Relaxed surfaces of GeAsSe (Pnna)

Miller indices refer to the conventional cell with roughly a = 5.1 Å, b = 10.1 Å, c = 11.7 Å. A slab's termination, or an adsorbate's site, needn't be the most stable one. Unless it was free, the lattice is the bulk crystal's, which may come from another functional.

A (001) slab (8 As, 8 Ge and 8 Se atoms), relaxed in r2SCAN:
24
Lattice="5.059 0 0 0 10.0616 0 0 0 22.8572" pbc="T T F"
Se 2.191 1.582 6.598
Se 0.338 8.48 6.598
As 4.677 4.176 6.879
As 2.912 5.885 6.879
Ge 1.265 0 8.072
Ge 3.576 2.518 8.287
Ge 4.012 7.544 8.287
Ge 1.265 5.031 8.505
As 4.676 0.857 9.697
As 2.913 9.205 9.697
Se 2.188 3.445 9.978
Se 0.342 6.616 9.978
Se 4.717 3.445 12.879
Se 2.871 6.616 12.879
As 2.146 0.857 13.16
As 0.383 9.205 13.16
Ge 3.794 5.031 14.352
Ge 1.047 2.518 14.57
Ge 1.483 7.544 14.57
Ge 3.794 0 14.785
As 2.147 4.176 15.978
As 0.382 5.885 15.978
Se 4.721 1.582 16.259
Se 2.868 8.48 16.259

A (001) slab with CO added as an adsorbate (16 As, 1 C, 16 Ge, 1 O and 16 Se atoms), relaxed in r2SCAN with the first 24 atoms held:
50
Lattice="-10.118 0 0 -5.059 -10.0616 0 0 0 22.8572" pbc="T T F"
Se -12.986 -8.48 5.348
Se -7.927 -8.48 5.348
Se -9.78 -1.582 5.348
Se -4.721 -1.582 5.348
As -10.5 -5.885 5.629
As -5.441 -5.885 5.629
As -7.206 -4.176 5.629
As -2.147 -4.176 5.629
Ge -8.853 0 6.822
Ge -3.794 0 6.822
Ge -11.601 -7.544 7.037
Ge -6.542 -7.544 7.037
Ge -11.165 -2.518 7.037
Ge -6.106 -2.518 7.037
Ge -8.853 -5.031 7.255
Ge -3.794 -5.031 7.255
As -10.501 -9.205 8.447
As -5.442 -9.205 8.447
As -7.205 -0.857 8.447
As -2.146 -0.857 8.447
Se -12.989 -6.616 8.728
Se -7.93 -6.616 8.728
Se -9.776 -3.445 8.728
Se -4.717 -3.445 8.728
Se -10.49 -6.641 11.626
Se -5.423 -6.64 11.621
Se -7.273 -3.462 11.626
Se -2.207 -3.458 11.633
As -13.058 -9.231 11.913
As -7.997 -9.229 11.913
As -9.765 -0.88 11.918
As -4.704 -0.878 11.912
Ge -11.406 -5.051 13.1
Ge -6.35 -5.055 13.092
Ge -9.102 -7.568 13.317
Ge -4.038 -7.564 13.316
Ge -8.661 -2.542 13.323
Ge -3.605 -2.54 13.321
Ge -6.352 -0.024 13.54
Ge -1.294 -0.022 13.545
As -13.057 -5.905 14.724
As -7.996 -5.909 14.72
As -9.761 -4.201 14.727
As -4.709 -4.202 14.722
Se -10.489 -8.496 15.009
Se -5.426 -8.492 15.007
Se -7.279 -1.604 15.014
Se -2.23 -1.599 15.018
O -11.17 -2.198 19.14
C -2.112 -1.849 19.286

A (001) slab (8 As, 8 Ge and 8 Se atoms), relaxed in RPBE:
24
Lattice="5.059 0 0 0 10.0616 0 0 0 22.9132" pbc="T T F"
Se 4.728 3.44 5.527
Se 2.861 6.621 5.527
As 2.163 0.86 5.819
As 0.366 9.201 5.819
Ge 3.794 5.031 7.036
Ge 1.05 2.515 7.27
Ge 1.479 7.547 7.27
Ge 3.794 0 7.504
As 2.163 4.171 8.719
As 0.366 5.891 8.719
Se 4.727 1.591 9.013
Se 2.861 8.471 9.013
Se 2.198 1.591 13.9
Se 0.331 8.471 13.9
As 4.693 4.171 14.194
As 2.896 5.891 14.194
Ge 1.265 0 15.409
Ge 3.58 2.515 15.643
Ge 4.009 7.547 15.643
Ge 1.265 5.031 15.878
As 4.693 0.86 17.094
As 2.896 9.201 17.094
Se 2.198 3.44 17.386
Se 0.331 6.621 17.386

A (001) slab with H added as an adsorbate (8 As, 8 Ge, 1 H and 8 Se atoms, net moment 0.5 μB), relaxed in RPBE with the first 12 atoms held:
25
Lattice="5.059 0 0 0 10.0616 0 0 0 22.9132" pbc="T T F"
Se 4.728 3.44 4.277
Se 2.861 6.621 4.277
As 2.163 0.86 4.569
As 0.366 9.201 4.569
Ge 3.794 5.031 5.786
Ge 1.05 2.515 6.02
Ge 1.479 7.547 6.02
Ge 3.794 0 6.254
As 2.163 4.171 7.469
As 0.366 5.891 7.469
Se 4.727 1.591 7.763
Se 2.861 8.471 7.763
Se 4.781 8.802 12.594
Se 1.505 2.012 12.914
As 4.028 4.452 12.876
As 2.212 6.139 12.904
Ge 0.67 0.201 14.222
Ge 3.422 7.77 14.298
Ge 3.143 2.783 14.485
Ge 0.686 5.133 14.611
As 4.117 1.009 15.914
As 2.318 9.363 15.858
Se 4.827 6.873 16.045
H 3.176 4.999 16.499
Se 2.201 3.855 16.594

A (001) slab with H added as an adsorbate (8 As, 8 Ge, 1 H and 8 Se atoms, net moment 1 μB), relaxed in RPBE with the first 12 atoms held:
25
Lattice="5.059 0 0 0 10.0616 0 0 0 22.9132" pbc="T T F"
Se 4.728 3.44 4.277
Se 2.861 6.621 4.277
As 2.163 0.86 4.569
As 0.366 9.201 4.569
Ge 3.794 5.031 5.786
Ge 1.05 2.515 6.02
Ge 1.479 7.547 6.02
Ge 3.794 0 6.254
As 2.163 4.171 7.469
As 0.366 5.891 7.469
Se 4.727 1.591 7.763
Se 2.861 8.471 7.763
Se 2.756 1.282 12.632
Se 0.597 8.14 12.619
As 3.124 5.661 13.032
As 4.907 3.928 13.082
Ge 1.547 9.843 14.027
Ge 4.245 7.357 14.442
Ge 3.816 2.276 14.572
Ge 1.474 4.844 14.713
As 2.981 8.911 15.896
As 4.766 0.562 16.131
Se 2.309 3.201 16.207
Se 0.528 6.437 16.213
H 4.019 1.248 17.328

A (001) slab with H added as an adsorbate (8 As, 8 Ge, 1 H and 8 Se atoms, net moment 1 μB), relaxed in RPBE with the first 12 atoms held:
25
Lattice="5.059 0 0 0 10.0616 0 0 0 22.9132" pbc="T T F"
Se 4.728 3.44 4.277
Se 2.861 6.621 4.277
As 2.163 0.86 4.569
As 0.366 9.201 4.569
Ge 3.794 5.031 5.786
Ge 1.05 2.515 6.02
Ge 1.479 7.547 6.02
Ge 3.794 0 6.254
As 2.163 4.171 7.469
As 0.366 5.891 7.469
Se 4.727 1.591 7.763
Se 2.861 8.471 7.763
Se 0.293 8.341 12.42
Se 2.238 1.461 12.588
As 2.73 5.643 13.126
As 4.683 4.102 13.234
Ge 1.296 9.847 14.001
Ge 4.115 7.336 14.224
Ge 3.551 2.288 14.433
Ge 1.215 4.902 15.021
As 2.931 8.944 15.695
As 4.735 0.579 15.759
Se 2.147 3.047 16.23
Se 0.521 6.249 16.92
H 1.509 5.6 17.838

A (001) slab with H added as an adsorbate (8 As, 8 Ge, 1 H and 8 Se atoms), relaxed in r2SCAN with the first 12 atoms held:
25
Lattice="5.059 0 0 0 10.0616 0 0 0 22.8572" pbc="T T F"
Se 2.191 1.582 5.348
Se 0.338 8.48 5.348
As 4.677 4.176 5.629
As 2.912 5.885 5.629
Ge 1.265 0 6.822
Ge 3.576 2.518 7.037
Ge 4.012 7.544 7.037
Ge 1.265 5.031 7.255
As 4.676 0.857 8.447
As 2.913 9.205 8.447
Se 2.188 3.445 8.728
Se 0.342 6.616 8.728
Se 4.913 3.624 11.736
Se 2.687 6.447 11.736
As 2.15 0.874 11.802
As 0.397 9.204 11.794
Ge 1.177 2.49 13.344
Ge 3.804 5.038 13.278
Ge 1.36 7.586 13.339
Ge 3.804 0.003 13.397
Se 4.825 1.456 14.95
As 2.508 3.782 14.886
H 1.291 5.029 14.869
As 0.029 6.305 14.883
Se 2.782 8.606 14.946

A (001) slab with H added as an adsorbate (8 As, 8 Ge, 1 H and 8 Se atoms, net moment 1 μB), relaxed in r2SCAN with the first 12 atoms held:
25
Lattice="5.059 0 0 0 10.0616 0 0 0 22.8572" pbc="T T F"
Se 2.191 1.582 5.348
Se 0.338 8.48 5.348
As 4.677 4.176 5.629
As 2.912 5.885 5.629
Ge 1.265 0 6.822
Ge 3.576 2.518 7.037
Ge 4.012 7.544 7.037
Ge 1.265 5.031 7.255
As 4.676 0.857 8.447
As 2.913 9.205 8.447
Se 2.188 3.445 8.728
Se 0.342 6.616 8.728
As 1.956 0.897 11.606
Se 4.683 3.387 11.721
Se 2.983 6.63 11.661
As 0.407 9.14 12.032
H 3.01 0.565 13.125
Ge 3.907 5.066 13.147
Ge 1.16 2.501 13.284
Ge 1.676 7.559 13.388
Ge 4.195 9.945 13.954
As 2.266 4.162 14.714
As 0.526 5.883 14.763
Se 0.228 1.478 15.247
Se 3.077 8.299 15.205

A (001) slab with H added as an adsorbate (8 As, 8 Ge, 1 H and 8 Se atoms, net moment 1 μB), relaxed in r2SCAN with the first 12 atoms held:
25
Lattice="5.059 0 0 0 10.0616 0 0 0 22.8572" pbc="T T F"
Se 2.191 1.582 5.348
Se 0.338 8.48 5.348
As 4.677 4.176 5.629
As 2.912 5.885 5.629
Ge 1.265 0 6.822
Ge 3.576 2.518 7.037
Ge 4.012 7.544 7.037
Ge 1.265 5.031 7.255
As 4.676 0.857 8.447
As 2.913 9.205 8.447
Se 2.188 3.445 8.728
Se 0.342 6.616 8.728
Se 2.919 6.494 11.646
Se 4.651 3.431 11.756
As 0.372 9.255 11.753
As 2.127 0.896 11.874
Ge 1.398 7.542 13.166
Ge 3.677 4.949 13.264
Ge 0.987 2.42 13.384
Ge 3.766 9.981 13.447
As 2.072 4.002 14.863
As 0.306 5.694 14.901
Se 2.802 8.407 14.902
Se 4.67 1.416 15.024
H 4.632 4.98 16.07

A (001) slab with H added as an adsorbate (8 As, 8 Ge, 1 H and 8 Se atoms, net moment 0.5 μB), relaxed in r2SCAN with the first 12 atoms held:
25
Lattice="5.059 0 0 0 10.0616 0 0 0 22.8572" pbc="T T F"
Se 2.191 1.582 5.348
Se 0.338 8.48 5.348
As 4.677 4.176 5.629
As 2.912 5.885 5.629
Ge 1.265 0 6.822
Ge 3.576 2.518 7.037
Ge 4.012 7.544 7.037
Ge 1.265 5.031 7.255
As 4.676 0.857 8.447
As 2.913 9.205 8.447
Se 2.188 3.445 8.728
Se 0.342 6.616 8.728
Se 5.009 3.734 11.499
H 0.903 4.881 11.567
Se 2.642 6.726 11.946
As 1.95 0.942 12.095
As 0.185 9.299 12.114
Ge 3.542 5.049 13.396
Ge 0.953 2.679 13.508
Ge 1.247 7.675 13.622
Ge 3.575 0.1 13.704
Se 4.384 1.876 15.019
As 0.048 6.062 15.004
As 1.82 4.37 15.058
Se 2.623 8.692 15.274

A (001) slab with H added as an adsorbate (8 As, 8 Ge, 1 H and 8 Se atoms, net moment 1 μB), relaxed in r2SCAN with the first 12 atoms held:
25
Lattice="5.059 0 0 0 10.0616 0 0 0 22.8572" pbc="T T F"
Se 2.191 1.582 5.348
Se 0.338 8.48 5.348
As 4.677 4.176 5.629
As 2.912 5.885 5.629
Ge 1.265 0 6.822
Ge 3.576 2.518 7.037
Ge 4.012 7.544 7.037
Ge 1.265 5.031 7.255
As 4.676 0.857 8.447
As 2.913 9.205 8.447
Se 2.188 3.445 8.728
Se 0.342 6.616 8.728
Se 4.767 3.489 11.53
Se 2.884 6.662 11.582
As 2.295 0.852 11.991
As 0.41 9.315 12.072
Ge 3.816 5.051 13.028
Ge 1.074 2.547 13.222
Ge 1.519 7.545 13.314
Ge 3.838 0.043 13.763
As 2.171 4.19 14.657
As 0.395 5.875 14.677
Se 2.907 8.366 15.049
Se 4.508 1.495 15.53
H 3.423 0.991 16.423
